Relaxed structures from a DFT study of the reaction Ge2H6(g) → GeH3* + GeH3* (dissociative adsorption; the two halves go to facing atoms of two dimer rows) at whichever two nearby dimer atoms give the lowest path (bare Ge and bare Ge) on clean Si(001)-2×1, with its top three layers of Ge

They can include metastable forms and reference structures, such as a clean host or a free molecule. Learned potentials proposed many of the starting structures, and made any amorphous part.

A slab (Ge48H32Si64), relaxed in r2SCAN+rVV10 with the first 64 atoms held:
144
Lattice="15.3748 0 0 0 15.3748 0 0 0 27.5" pbc="T T F"
H 1.922 0.789 6
H 5.766 0.789 6
H 9.609 0.789 6
H 13.453 0.789 6
H 1.922 3.055 6
H 5.766 3.055 6
H 9.609 3.055 6
H 13.453 3.055 6
H 1.922 4.633 6
H 5.766 4.633 6
H 9.609 4.633 6
H 13.453 4.633 6
H 1.922 6.899 6
H 5.766 6.899 6
H 9.609 6.899 6
H 13.453 6.899 6
H 1.922 8.476 6
H 5.766 8.476 6
H 9.609 8.476 6
H 13.453 8.476 6
H 1.922 10.742 6
H 5.766 10.742 6
H 9.609 10.742 6
H 13.453 10.742 6
H 1.922 12.32 6
H 5.766 12.32 6
H 9.609 12.32 6
H 13.453 12.32 6
H 1.922 14.586 6
H 5.766 14.586 6
H 9.609 14.586 6
H 13.453 14.586 6
Si 1.922 1.922 6.968
Si 5.766 1.922 6.968
Si 9.609 1.922 6.968
Si 13.453 1.922 6.968
Si 1.922 5.766 6.968
Si 5.766 5.766 6.968
Si 9.609 5.766 6.968
Si 13.453 5.766 6.968
Si 1.922 9.609 6.968
Si 5.766 9.609 6.968
Si 9.609 9.609 6.968
Si 13.453 9.609 6.968
Si 1.922 13.453 6.968
Si 5.766 13.453 6.968
Si 9.609 13.453 6.968
Si 13.453 13.453 6.968
Si 0 1.922 8.327
Si 3.844 1.922 8.327
Si 7.687 1.922 8.327
Si 11.531 1.922 8.327
Si 0 5.766 8.327
Si 3.844 5.766 8.327
Si 7.687 5.766 8.327
Si 11.531 5.766 8.327
Si 0 9.609 8.327
Si 3.844 9.609 8.327
Si 7.687 9.609 8.327
Si 11.531 9.609 8.327
Si 0 13.453 8.327
Si 3.844 13.453 8.327
Si 7.687 13.453 8.327
Si 11.531 13.453 8.327
Si 3.86 0 9.681
Si 7.645 0 9.69
Si 11.548 0 9.68
Si 15.333 0 9.69
Si 3.886 3.844 9.69
Si 7.671 3.844 9.68
Si 11.574 3.844 9.69
Si 15.359 3.844 9.681
Si 3.86 7.687 9.681
Si 7.645 7.687 9.69
Si 11.547 7.687 9.681
Si 15.333 7.687 9.69
Si 3.886 11.531 9.69
Si 7.671 11.531 9.68
Si 11.573 11.531 9.69
Si 15.359 11.532 9.68
Si 1.912 0.001 10.965
Si 9.599 -0.001 10.965
Si 1.932 3.846 10.965
Si 9.619 3.844 10.965
Si 1.912 7.688 10.965
Si 9.599 7.687 10.965
Si 1.932 11.533 10.965
Si 9.62 11.532 10.965
Si 5.742 0 11.109
Si 13.43 0 11.108
Si 5.789 3.843 11.108
Si 13.476 3.843 11.109
Si 5.742 7.687 11.109
Si 13.43 7.687 11.108
Si 5.789 11.531 11.108
Si 13.476 11.531 11.109
Ge 1.921 1.923 12.337
Ge 9.61 1.921 12.337
Ge 1.921 5.767 12.341
Ge 9.609 5.765 12.34
Ge 1.922 9.611 12.337
Ge 9.609 9.61 12.337
Ge 1.922 13.455 12.34
Ge 9.61 13.453 12.34
Ge 5.765 1.922 12.545
Ge 13.453 1.921 12.545
Ge 5.765 5.765 12.545
Ge 13.453 5.765 12.545
Ge 5.765 9.609 12.546
Ge 13.453 9.609 12.546
Ge 5.766 13.452 12.545
Ge 13.453 13.452 12.545
Ge 7.749 1.782 13.95
Ge 0.06 1.78 13.952
Ge 3.782 2.061 13.951
Ge 11.47 2.06 13.95
Ge 3.785 5.624 13.954
Ge 11.472 5.626 13.953
Ge 0.059 5.902 13.954
Ge 7.746 5.905 13.953
Ge 0.061 9.467 13.951
Ge 7.748 9.471 13.951
Ge 3.782 9.747 13.95
Ge 11.47 9.749 13.951
Ge 3.785 13.312 13.954
Ge 11.472 13.313 13.954
Ge 0.06 13.59 13.953
Ge 7.747 13.592 13.953
Ge 10.55 -0.001 14.774
Ge 0.979 3.841 14.776
Ge 8.67 3.844 14.771
Ge 2.863 7.685 14.774
Ge 10.55 7.687 14.773
Ge 0.98 11.529 14.773
Ge 8.669 11.531 14.775
Ge 2.863 15.373 14.773
Ge 0.504 -0.001 15.641
Ge 8.19 0.001 15.64
Ge 3.339 3.841 15.642
Ge 11.029 3.842 15.64
Ge 0.503 7.686 15.641
Ge 8.19 7.689 15.641
Ge 3.34 11.528 15.641
Ge 11.029 11.53 15.642

A slab (Ge50H38Si64), relaxed in r2SCAN+rVV10 with the first 64 atoms held:
152
Lattice="15.3748 0 0 0 15.3748 0 0 0 27.5" pbc="T T F"
H 1.922 0.789 6
H 5.766 0.789 6
H 9.609 0.789 6
H 13.453 0.789 6
H 1.922 3.055 6
H 5.766 3.055 6
H 9.609 3.055 6
H 13.453 3.055 6
H 1.922 4.633 6
H 5.766 4.633 6
H 9.609 4.633 6
H 13.453 4.633 6
H 1.922 6.899 6
H 5.766 6.899 6
H 9.609 6.899 6
H 13.453 6.899 6
H 1.922 8.476 6
H 5.766 8.476 6
H 9.609 8.476 6
H 13.453 8.476 6
H 1.922 10.742 6
H 5.766 10.742 6
H 9.609 10.742 6
H 13.453 10.742 6
H 1.922 12.32 6
H 5.766 12.32 6
H 9.609 12.32 6
H 13.453 12.32 6
H 1.922 14.586 6
H 5.766 14.586 6
H 9.609 14.586 6
H 13.453 14.586 6
Si 1.922 1.922 6.968
Si 5.766 1.922 6.968
Si 9.609 1.922 6.968
Si 13.453 1.922 6.968
Si 1.922 5.766 6.968
Si 5.766 5.766 6.968
Si 9.609 5.766 6.968
Si 13.453 5.766 6.968
Si 1.922 9.609 6.968
Si 5.766 9.609 6.968
Si 9.609 9.609 6.968
Si 13.453 9.609 6.968
Si 1.922 13.453 6.968
Si 5.766 13.453 6.968
Si 9.609 13.453 6.968
Si 13.453 13.453 6.968
Si 0 1.922 8.327
Si 3.844 1.922 8.327
Si 7.687 1.922 8.327
Si 11.531 1.922 8.327
Si 0 5.766 8.327
Si 3.844 5.766 8.327
Si 7.687 5.766 8.327
Si 11.531 5.766 8.327
Si 0 9.609 8.327
Si 3.844 9.609 8.327
Si 7.687 9.609 8.327
Si 11.531 9.609 8.327
Si 0 13.453 8.327
Si 3.844 13.453 8.327
Si 7.687 13.453 8.327
Si 11.531 13.453 8.327
Si 3.859 -0.001 9.68
Si 7.649 0.001 9.691
Si 11.547 0 9.682
Si 15.329 0.001 9.693
Si 3.884 3.843 9.688
Si 7.672 3.843 9.679
Si 11.573 3.842 9.689
Si 15.354 3.842 9.679
Si 3.86 7.688 9.678
Si 7.65 7.688 9.69
Si 11.553 7.69 9.677
Si 15.331 7.688 9.691
Si 3.887 11.53 9.691
Si 7.673 11.531 9.682
Si 11.573 11.531 9.692
Si 15.359 11.531 9.682
Si 9.602 0.006 10.971
Si 1.927 3.838 10.959
Si 9.621 3.844 10.963
Si 1.912 7.686 10.963
Si 9.61 7.694 10.96
Si 1.933 11.527 10.968
Si 9.619 11.534 10.971
Si 1.91 15.371 10.965
Si 13.426 0.004 11.115
Si 5.787 3.842 11.103
Si 13.473 3.842 11.11
Si 5.743 7.69 11.102
Si 13.429 7.685 11.112
Si 5.79 11.53 11.11
Si 13.477 11.533 11.111
Si 5.742 15.372 11.105
Ge 1.916 1.92 12.336
Ge 9.6 1.927 12.344
Ge 1.916 5.759 12.328
Ge 9.617 5.774 12.321
Ge 1.925 9.604 12.344
Ge 9.609 9.609 12.344
Ge 1.92 13.45 12.341
Ge 9.607 13.457 12.343
Ge 5.764 1.919 12.539
Ge 5.765 5.768 12.531
Ge 13.443 5.761 12.549
Ge 5.768 9.607 12.547
Ge 13.454 9.61 12.548
Ge 5.766 13.452 12.545
Ge 13.447 13.454 12.549
Ge 13.435 1.927 12.558
Ge 7.747 1.778 13.936
Ge 3.784 2.054 13.943
Ge 3.78 5.626 13.925
Ge 0.061 5.9 13.948
Ge 7.766 5.909 13.896
Ge 0.056 1.778 13.952
Ge 11.45 2.084 13.97
Ge 11.459 5.61 13.956
Ge 0.062 9.464 13.956
Ge 7.746 9.467 13.962
Ge 3.789 9.747 13.957
Ge 11.473 9.755 13.956
Ge 3.785 13.312 13.952
Ge 11.466 13.324 13.961
Ge 0.057 13.587 13.954
Ge 7.744 13.59 13.957
Ge 10.538 0.011 14.777
Ge 0.982 3.839 14.774
Ge 2.872 7.682 14.777
Ge 10.566 7.686 14.763
Ge 0.981 11.526 14.776
Ge 8.666 11.53 14.782
Ge 2.864 15.372 14.775
Ge 8.567 3.852 14.869
Ge 8.174 0.01 15.635
Ge 3.352 3.847 15.614
Ge 0.507 7.677 15.643
Ge 8.205 7.657 15.613
Ge 3.341 11.53 15.641
Ge 11.027 11.536 15.645
Ge 0.505 15.371 15.64
Ge 10.986 3.855 15.675
H 7.42 3.999 16.37
H 5.125 6.609 16.568
Ge 7.053 4.302 17.884
Ge 5.502 6.147 17.971
H 6.49 2.972 18.368
H 8.393 4.581 18.553
H 4.25 5.688 18.711
H 6.17 7.29 18.724

A slab (Ge50H38Si64), relaxed in r2SCAN+rVV10 with the first 64 atoms held:
152
Lattice="15.3748 0 0 0 15.3748 0 0 0 27.5" pbc="T T F"
H 1.922 0.789 6
H 5.766 0.789 6
H 9.609 0.789 6
H 13.453 0.789 6
H 1.922 3.055 6
H 5.766 3.055 6
H 9.609 3.055 6
H 13.453 3.055 6
H 1.922 4.633 6
H 5.766 4.633 6
H 9.609 4.633 6
H 13.453 4.633 6
H 1.922 6.899 6
H 5.766 6.899 6
H 9.609 6.899 6
H 13.453 6.899 6
H 1.922 8.476 6
H 5.766 8.476 6
H 9.609 8.476 6
H 13.453 8.476 6
H 1.922 10.742 6
H 5.766 10.742 6
H 9.609 10.742 6
H 13.453 10.742 6
H 1.922 12.32 6
H 5.766 12.32 6
H 9.609 12.32 6
H 13.453 12.32 6
H 1.922 14.586 6
H 5.766 14.586 6
H 9.609 14.586 6
H 13.453 14.586 6
Si 1.922 1.922 6.968
Si 5.766 1.922 6.968
Si 9.609 1.922 6.968
Si 13.453 1.922 6.968
Si 1.922 5.766 6.968
Si 5.766 5.766 6.968
Si 9.609 5.766 6.968
Si 13.453 5.766 6.968
Si 1.922 9.609 6.968
Si 5.766 9.609 6.968
Si 9.609 9.609 6.968
Si 13.453 9.609 6.968
Si 1.922 13.453 6.968
Si 5.766 13.453 6.968
Si 9.609 13.453 6.968
Si 13.453 13.453 6.968
Si 0 1.922 8.327
Si 3.844 1.922 8.327
Si 7.687 1.922 8.327
Si 11.531 1.922 8.327
Si 0 5.766 8.327
Si 3.844 5.766 8.327
Si 7.687 5.766 8.327
Si 11.531 5.766 8.327
Si 0 9.609 8.327
Si 3.844 9.609 8.327
Si 7.687 9.609 8.327
Si 11.531 9.609 8.327
Si 0 13.453 8.327
Si 3.844 13.453 8.327
Si 7.687 13.453 8.327
Si 11.531 13.453 8.327
Si 3.859 0 9.682
Si 7.645 0 9.691
Si 11.547 0 9.682
Si 15.334 0 9.692
Si 3.881 3.843 9.69
Si 7.67 3.843 9.679
Si 11.573 3.843 9.691
Si 15.354 3.841 9.678
Si 3.86 7.688 9.679
Si 7.647 7.688 9.689
Si 11.552 7.689 9.679
Si 15.334 7.688 9.689
Si 3.882 11.531 9.691
Si 7.671 11.532 9.681
Si 11.575 11.531 9.692
Si 15.359 11.532 9.681
Si 1.913 0 10.97
Si 9.599 0.003 10.968
Si 1.922 3.839 10.962
Si 9.618 3.844 10.963
Si 1.912 7.687 10.964
Si 9.604 7.691 10.96
Si 1.928 11.527 10.97
Si 9.62 11.534 10.965
Si 5.741 0.001 11.111
Si 13.43 -0.001 11.112
Si 5.787 3.842 11.105
Si 13.476 3.844 11.111
Si 5.744 7.689 11.106
Si 13.433 7.688 11.11
Si 5.787 11.532 11.108
Si 13.479 11.529 11.113
Ge 1.922 1.923 12.344
Ge 9.605 1.926 12.342
Ge 1.917 5.759 12.326
Ge 9.615 5.77 12.33
Ge 1.933 9.606 12.342
Ge 9.615 9.61 12.336
Ge 1.923 13.451 12.343
Ge 9.61 13.455 12.341
Ge 5.762 1.924 12.549
Ge 13.452 1.921 12.55
Ge 5.764 5.764 12.538
Ge 13.462 5.767 12.548
Ge 5.764 9.611 12.545
Ge 5.763 13.453 12.547
Ge 13.458 13.452 12.55
Ge 13.469 9.606 12.553
Ge 3.764 5.624 13.911
Ge 11.472 5.626 13.949
Ge 7.753 5.906 13.929
Ge 7.751 9.48 13.944
Ge 3.778 9.744 13.943
Ge 0.059 1.779 13.958
Ge 7.744 1.79 13.957
Ge 3.783 2.062 13.963
Ge 11.466 2.064 13.956
Ge 0.07 5.917 13.954
Ge 0.079 9.452 13.963
Ge 11.477 9.753 13.95
Ge 3.784 13.314 13.959
Ge 11.472 13.318 13.954
Ge 0.066 13.582 13.961
Ge 7.747 13.593 13.954
Ge 2.862 -0.001 14.782
Ge 10.547 0.003 14.777
Ge 0.972 3.845 14.766
Ge 8.663 3.851 14.779
Ge 10.56 7.69 14.771
Ge 0.992 11.52 14.776
Ge 8.672 11.536 14.774
Ge 2.94 7.677 14.876
Ge 8.187 0.003 15.641
Ge 11.026 3.849 15.645
Ge 3.33 3.868 15.621
Ge 8.194 7.687 15.612
Ge 3.351 11.519 15.638
Ge 11.031 11.533 15.641
Ge 0.502 15.37 15.645
Ge 0.517 7.678 15.67
H 3.948 7.479 16.471
H 6.395 4.987 16.602
H 5.483 8.802 17.847
Ge 4.708 7.491 17.862
Ge 6.065 5.506 17.996
H 7.354 5.861 18.73
H 5.294 4.446 18.771
H 3.584 7.55 18.891

A slab (Ge50H38Si64), relaxed in r2SCAN+rVV10 with the first 64 atoms held:
152
Lattice="15.3748 0 0 0 15.3748 0 0 0 27.5" pbc="T T F"
H 1.922 0.789 6
H 5.766 0.789 6
H 9.609 0.789 6
H 13.453 0.789 6
H 1.922 3.055 6
H 5.766 3.055 6
H 9.609 3.055 6
H 13.453 3.055 6
H 1.922 4.633 6
H 5.766 4.633 6
H 9.609 4.633 6
H 13.453 4.633 6
H 1.922 6.899 6
H 5.766 6.899 6
H 9.609 6.899 6
H 13.453 6.899 6
H 1.922 8.476 6
H 5.766 8.476 6
H 9.609 8.476 6
H 13.453 8.476 6
H 1.922 10.742 6
H 5.766 10.742 6
H 9.609 10.742 6
H 13.453 10.742 6
H 1.922 12.32 6
H 5.766 12.32 6
H 9.609 12.32 6
H 13.453 12.32 6
H 1.922 14.586 6
H 5.766 14.586 6
H 9.609 14.586 6
H 13.453 14.586 6
Si 1.922 1.922 6.968
Si 5.766 1.922 6.968
Si 9.609 1.922 6.968
Si 13.453 1.922 6.968
Si 1.922 5.766 6.968
Si 5.766 5.766 6.968
Si 9.609 5.766 6.968
Si 13.453 5.766 6.968
Si 1.922 9.609 6.968
Si 5.766 9.609 6.968
Si 9.609 9.609 6.968
Si 13.453 9.609 6.968
Si 1.922 13.453 6.968
Si 5.766 13.453 6.968
Si 9.609 13.453 6.968
Si 13.453 13.453 6.968
Si 0 1.922 8.327
Si 3.844 1.922 8.327
Si 7.687 1.922 8.327
Si 11.531 1.922 8.327
Si 0 5.766 8.327
Si 3.844 5.766 8.327
Si 7.687 5.766 8.327
Si 11.531 5.766 8.327
Si 0 9.609 8.327
Si 3.844 9.609 8.327
Si 7.687 9.609 8.327
Si 11.531 9.609 8.327
Si 0 13.453 8.327
Si 3.844 13.453 8.327
Si 7.687 13.453 8.327
Si 11.531 13.453 8.327
Si 3.86 0 9.681
Si 7.648 0 9.691
Si 11.548 -0.001 9.679
Si 15.332 0 9.691
Si 3.885 3.843 9.689
Si 7.672 3.844 9.68
Si 11.573 3.843 9.689
Si 15.358 3.844 9.681
Si 3.861 7.687 9.681
Si 7.65 7.687 9.692
Si 11.552 7.69 9.678
Si 15.334 7.687 9.692
Si 3.884 11.531 9.689
Si 7.671 11.531 9.681
Si 11.572 11.531 9.691
Si 15.356 11.532 9.681
Si 1.912 0 10.966
Si 9.604 0.002 10.967
Si 1.932 3.845 10.966
Si 9.62 3.848 10.963
Si 1.914 7.686 10.967
Si 9.609 7.689 10.963
Si 1.93 11.532 10.964
Si 9.618 11.532 10.968
Si 5.743 0 11.108
Si 13.428 -0.001 11.109
Si 5.787 3.843 11.107
Si 13.474 3.844 11.108
Si 5.744 7.685 11.108
Si 13.43 7.686 11.11
Si 5.787 11.532 11.107
Si 13.474 11.53 11.11
Ge 1.917 1.923 12.338
Ge 9.601 1.924 12.334
Ge 1.923 5.765 12.344
Ge 9.611 5.773 12.333
Ge 1.92 9.61 12.337
Ge 9.609 9.609 12.341
Ge 1.92 13.452 12.34
Ge 9.606 13.455 12.342
Ge 5.763 1.921 12.545
Ge 13.441 1.922 12.544
Ge 5.767 5.763 12.545
Ge 13.443 5.763 12.547
Ge 5.762 9.609 12.541
Ge 13.45 9.609 12.547
Ge 5.765 13.452 12.545
Ge 13.447 13.452 12.546
Ge 0.051 1.777 13.948
Ge 7.756 1.778 13.931
Ge 3.78 2.056 13.949
Ge 11.458 2.069 13.95
Ge 7.767 5.898 13.921
Ge 7.741 9.473 13.949
Ge 3.782 9.746 13.948
Ge 3.79 5.622 13.959
Ge 11.464 5.613 13.958
Ge 0.055 5.901 13.95
Ge 0.058 9.466 13.951
Ge 11.469 9.745 13.957
Ge 3.783 13.312 13.953
Ge 11.467 13.315 13.958
Ge 0.056 13.587 13.952
Ge 7.744 13.589 13.955
Ge 10.543 0.004 14.77
Ge 0.969 3.838 14.772
Ge 2.867 7.683 14.774
Ge 10.551 7.681 14.772
Ge 0.979 11.527 14.775
Ge 8.666 11.529 14.779
Ge 2.86 15.371 14.774
Ge 8.598 3.839 14.877
Ge 8.183 0.01 15.631
Ge 3.329 3.835 15.638
Ge 0.508 7.683 15.637
Ge 8.187 7.679 15.613
Ge 3.34 11.527 15.64
Ge 11.026 11.529 15.644
Ge 0.5 15.372 15.638
Ge 11.026 3.836 15.658
H 7.663 3.744 16.523
H 5.955 5.416 17.113
Ge 7.013 4.527 17.747
H 9.974 5.841 17.951
H 6.363 3.393 18.533
Ge 8.792 5.673 18.893
H 8.283 7.03 19.354
H 9.206 4.832 20.094

A slab (Ge50H40Si64), relaxed in r2SCAN+rVV10 with the first 64 atoms held:
154
Lattice="15.3748 0 0 0 15.3748 0 0 0 27.5" pbc="T T F"
H 1.922 0.789 6
H 5.766 0.789 6
H 9.609 0.789 6
H 13.453 0.789 6
H 1.922 3.055 6
H 5.766 3.055 6
H 9.609 3.055 6
H 13.453 3.055 6
H 1.922 4.633 6
H 5.766 4.633 6
H 9.609 4.633 6
H 13.453 4.633 6
H 1.922 6.899 6
H 5.766 6.899 6
H 9.609 6.899 6
H 13.453 6.899 6
H 1.922 8.476 6
H 5.766 8.476 6
H 9.609 8.476 6
H 13.453 8.476 6
H 1.922 10.742 6
H 5.766 10.742 6
H 9.609 10.742 6
H 13.453 10.742 6
H 1.922 12.32 6
H 5.766 12.32 6
H 9.609 12.32 6
H 13.453 12.32 6
H 1.922 14.586 6
H 5.766 14.586 6
H 9.609 14.586 6
H 13.453 14.586 6
Si 1.922 1.922 6.968
Si 5.766 1.922 6.968
Si 9.609 1.922 6.968
Si 13.453 1.922 6.968
Si 1.922 5.766 6.968
Si 5.766 5.766 6.968
Si 9.609 5.766 6.968
Si 13.453 5.766 6.968
Si 1.922 9.609 6.968
Si 5.766 9.609 6.968
Si 9.609 9.609 6.968
Si 13.453 9.609 6.968
Si 1.922 13.453 6.968
Si 5.766 13.453 6.968
Si 9.609 13.453 6.968
Si 13.453 13.453 6.968
Si 0 1.922 8.327
Si 3.844 1.922 8.327
Si 7.687 1.922 8.327
Si 11.531 1.922 8.327
Si 0 5.766 8.327
Si 3.844 5.766 8.327
Si 7.687 5.766 8.327
Si 11.531 5.766 8.327
Si 0 9.609 8.327
Si 3.844 9.609 8.327
Si 7.687 9.609 8.327
Si 11.531 9.609 8.327
Si 0 13.453 8.327
Si 3.844 13.453 8.327
Si 7.687 13.453 8.327
Si 11.531 13.453 8.327
Si 3.861 0 9.687
Si 7.648 0 9.693
Si 11.548 0 9.686
Si 15.336 0 9.693
Si 3.883 3.841 9.689
Si 7.666 3.843 9.68
Si 11.569 3.839 9.683
Si 15.361 3.842 9.678
Si 3.866 7.688 9.683
Si 7.651 7.687 9.69
Si 11.55 7.689 9.682
Si 15.341 7.687 9.687
Si 3.881 11.532 9.689
Si 7.665 11.532 9.68
Si 11.561 11.533 9.688
Si 15.354 11.535 9.675
Si 1.912 0.001 10.976
Si 9.6 0.001 10.975
Si 9.616 3.844 10.957
Si 1.932 3.853 10.967
Si 1.917 7.687 10.965
Si 9.601 7.69 10.968
Si 1.924 11.532 10.959
Si 9.607 11.522 10.967
Si 5.748 -0.001 11.116
Si 13.436 0 11.114
Si 5.783 3.846 11.112
Si 13.474 3.837 11.095
Si 5.754 7.685 11.115
Si 13.441 7.688 11.104
Si 5.784 11.527 11.111
Si 13.469 11.537 11.095
Ge 1.927 1.931 12.343
Ge 9.614 1.929 12.345
Ge 1.978 5.767 12.337
Ge 9.666 5.757 12.317
Ge 1.952 9.617 12.319
Ge 9.633 9.611 12.343
Ge 1.927 13.447 12.345
Ge 9.615 13.446 12.34
Ge 13.458 1.926 12.548
Ge 13.431 5.753 12.525
Ge 13.422 9.623 12.527
Ge 13.458 13.449 12.547
Ge 5.771 1.925 12.553
Ge 5.74 5.764 12.558
Ge 5.735 9.608 12.556
Ge 5.771 13.447 12.551
Ge 11.461 5.656 13.942
Ge 0.068 5.779 13.873
Ge 7.779 5.786 13.875
Ge 0.058 9.588 13.876
Ge 7.745 9.565 13.931
Ge 3.741 9.714 13.949
Ge 11.45 9.721 13.943
Ge 0.066 1.775 13.961
Ge 7.753 1.768 13.966
Ge 3.788 2.064 13.96
Ge 11.478 2.064 13.959
Ge 3.763 5.675 13.987
Ge 3.789 13.317 13.96
Ge 11.478 13.316 13.956
Ge 0.065 13.593 13.961
Ge 7.758 13.585 13.958
Ge 2.864 0.002 14.778
Ge 10.554 0.002 14.773
Ge 1.037 3.798 14.815
Ge 8.73 3.792 14.813
Ge 1.034 11.568 14.815
Ge 8.731 11.564 14.82
Ge 10.953 7.688 15.14
Ge 0.743 7.683 15.184
Ge 3.221 7.707 15.209
Ge 8.477 7.66 15.239
Ge 11.097 3.864 15.642
Ge 3.399 11.516 15.64
Ge 11.097 11.516 15.641
Ge 0.504 15.372 15.644
Ge 8.197 15.362 15.644
Ge 3.397 3.855 15.654
H 0.11 7.684 16.582
H 11.467 7.687 16.591
Ge 7.783 7.357 17.532
H 6.508 6.524 17.609
Ge 3.708 7.922 17.572
H 4.955 8.762 17.82
H 3.884 6.555 18.226
H 8.906 6.581 18.216
H 2.521 8.626 18.225
H 7.581 8.686 18.252

A slab (Ge50H38Si64), relaxed in r2SCAN+rVV10 with the first 64 atoms held:
152
Lattice="15.3748 0 0 0 15.3748 0 0 0 27.5" pbc="T T F"
H 1.922 0.789 6
H 5.766 0.789 6
H 9.609 0.789 6
H 13.453 0.789 6
H 1.922 3.055 6
H 5.766 3.055 6
H 9.609 3.055 6
H 13.453 3.055 6
H 1.922 4.633 6
H 5.766 4.633 6
H 9.609 4.633 6
H 13.453 4.633 6
H 1.922 6.899 6
H 5.766 6.899 6
H 9.609 6.899 6
H 13.453 6.899 6
H 1.922 8.476 6
H 5.766 8.476 6
H 9.609 8.476 6
H 13.453 8.476 6
H 1.922 10.742 6
H 5.766 10.742 6
H 9.609 10.742 6
H 13.453 10.742 6
H 1.922 12.32 6
H 5.766 12.32 6
H 9.609 12.32 6
H 13.453 12.32 6
H 1.922 14.586 6
H 5.766 14.586 6
H 9.609 14.586 6
H 13.453 14.586 6
Si 1.922 1.922 6.968
Si 5.766 1.922 6.968
Si 9.609 1.922 6.968
Si 13.453 1.922 6.968
Si 1.922 5.766 6.968
Si 5.766 5.766 6.968
Si 9.609 5.766 6.968
Si 13.453 5.766 6.968
Si 1.922 9.609 6.968
Si 5.766 9.609 6.968
Si 9.609 9.609 6.968
Si 13.453 9.609 6.968
Si 1.922 13.453 6.968
Si 5.766 13.453 6.968
Si 9.609 13.453 6.968
Si 13.453 13.453 6.968
Si 0 1.922 8.327
Si 3.844 1.922 8.327
Si 7.687 1.922 8.327
Si 11.531 1.922 8.327
Si 0 5.766 8.327
Si 3.844 5.766 8.327
Si 7.687 5.766 8.327
Si 11.531 5.766 8.327
Si 0 9.609 8.327
Si 3.844 9.609 8.327
Si 7.687 9.609 8.327
Si 11.531 9.609 8.327
Si 0 13.453 8.327
Si 3.844 13.453 8.327
Si 7.687 13.453 8.327
Si 11.531 13.453 8.327
Si 3.86 0 9.678
Si 7.645 0.001 9.692
Si 11.551 0 9.687
Si 15.337 0.001 9.69
Si 3.875 3.843 9.69
Si 7.662 3.845 9.685
Si 11.581 3.842 9.688
Si 15.372 3.84 9.673
Si 3.853 7.688 9.683
Si 7.639 7.688 9.691
Si 11.554 7.688 9.684
Si 15.339 7.687 9.685
Si 3.875 11.532 9.69
Si 7.663 11.527 9.687
Si 11.575 11.53 9.692
Si 15.366 11.538 9.669
Si 1.916 0.002 10.964
Si 9.622 3.83 10.957
Si 1.928 3.86 10.978
Si 1.907 7.686 10.971
Si 9.597 7.685 10.962
Si 1.921 11.526 10.969
Si 9.619 11.523 10.97
Si 9.598 15.37 10.972
Si 5.742 0 11.107
Si 13.438 0.002 11.114
Si 5.774 3.848 11.111
Si 13.493 3.835 11.092
Si 5.741 7.687 11.113
Si 13.44 7.69 11.107
Si 5.775 11.527 11.112
Si 13.49 11.545 11.092
Ge 1.925 1.924 12.332
Ge 9.619 5.758 12.322
Ge 1.933 9.611 12.332
Ge 9.613 13.443 12.345
Ge 1.923 13.455 12.333
Ge 9.616 1.921 12.351
Ge 1.953 5.772 12.354
Ge 9.601 9.594 12.356
Ge 5.747 1.923 12.546
Ge 13.482 1.927 12.549
Ge 13.528 5.751 12.52
Ge 13.522 9.631 12.521
Ge 5.747 13.452 12.544
Ge 13.481 13.455 12.547
Ge 5.686 5.767 12.555
Ge 5.682 9.607 12.556
Ge 11.527 5.579 13.884
Ge 7.718 5.767 13.885
Ge 7.692 9.596 13.929
Ge 11.534 9.84 13.905
Ge 11.486 13.345 13.943
Ge 7.734 13.604 13.945
Ge 0.085 1.793 13.964
Ge 7.734 1.762 13.95
Ge 3.774 2.076 13.959
Ge 11.494 2.07 13.953
Ge 3.727 5.719 13.999
Ge 0.098 5.939 13.968
Ge 0.095 9.435 13.964
Ge 3.704 9.673 13.966
Ge 3.775 13.31 13.958
Ge 0.083 13.58 13.964
Ge 10.819 7.709 14.672
Ge 2.864 0.005 14.774
Ge 10.554 0.021 14.779
Ge 8.698 3.783 14.806
Ge 1.01 3.864 14.773
Ge 1.009 11.509 14.772
Ge 8.693 11.587 14.815
Ge 3.063 7.705 15.232
Ge 8.41 7.672 15.213
Ge 0.507 0 15.645
Ge 3.362 3.869 15.634
Ge 11.067 3.863 15.644
Ge 3.365 11.507 15.622
Ge 11.065 11.562 15.647
Ge 8.192 15.37 15.643
Ge 0.525 7.688 15.681
H 5.578 8.59 17.12
Ge 4.23 7.891 17.343
Ge 8.291 7.461 17.623
H 4.513 6.531 17.982
H 7.219 6.459 18.026
H 9.661 6.934 18.055
H 3.444 8.734 18.345
H 8.043 8.814 18.275
